Relaxed crystal structures

BiAlSe3 (Ama2), relaxed in r2SCAN+D4:
{"group": "Ama2", "cell": {"a": 4.02, "b": 22.386, "c": 6.537}, "sites": [["Bi", "4b", 0.25, 0.1631, 0], ["Al", "4b", 0.25, 0.3821, 0.0572], ["Se", "4b", 0.25, 0.0707, 0.7063], ["Se", "4b", 0.25, 0.2861, 0.2148], ["Se", "4b", 0.25, 0.4066, 0.7073]]}

TbBiSe3 (R3m), relaxed in r2SCAN+D4:
{"group": "R3m", "cell": {"a": 4.138, "c": 29.277}, "sites": [["Tb", "3a", 0, 0, 0], ["Bi", "3a", 0, 0, 0.2018], ["Se", "3a", 0, 0, 0.381], ["Se", "3a", 0, 0, 0.6048], ["Se", "3a", 0, 0, 0.8166]]}

Bi3SbSe6 (P21/m), relaxed in r2SCAN+D4:
{"group": "P2_1/m", "cell": {"a": 12.227, "b": 4.099, "c": 12.369, "beta": 107.87}, "sites": [["Bi", "2e", 0.0467, 0.25, 0.3367], ["Bi", "2e", 0.4251, 0.25, 0.8528], ["Bi", "2e", 0.6521, 0.25, 0.5678], ["Sb", "2e", 0.8158, 0.25, 0.0255], ["Se", "2e", 0.0356, 0.25, 0.8858], ["Se", "2e", 0.2359, 0.25, 0.2637], ["Se", "2e", 0.3909, 0.25, 0.0676], ["Se", "2e", 0.432, 0.25, 0.6083], ["Se", "2e", 0.7512, 0.25, 0.2092], ["Se", "2e", 0.8707, 0.25, 0.5076]]}

BiAsSe3 (R3m), relaxed in r2SCAN+D4:
{"group": "R3m", "cell": {"a": 3.956, "c": 28.952}, "sites": [["Bi", "3a", 0, 0, 0], ["As", "3a", 0, 0, 0.2051], ["Se", "3a", 0, 0, 0.3907], ["Se", "3a", 0, 0, 0.597], ["Se", "3a", 0, 0, 0.8249]]}

BiGaSe3 (Ama2), relaxed in r2SCAN+D4:
{"group": "Ama2", "cell": {"a": 4.021, "b": 22.354, "c": 6.488}, "sites": [["Bi", "4b", 0.25, 0.1624, 0], ["Ga", "4b", 0.25, 0.3835, 0.0525], ["Se", "4b", 0.25, 0.0689, 0.7099], ["Se", "4b", 0.25, 0.2865, 0.2127], ["Se", "4b", 0.25, 0.4102, 0.7001]]}
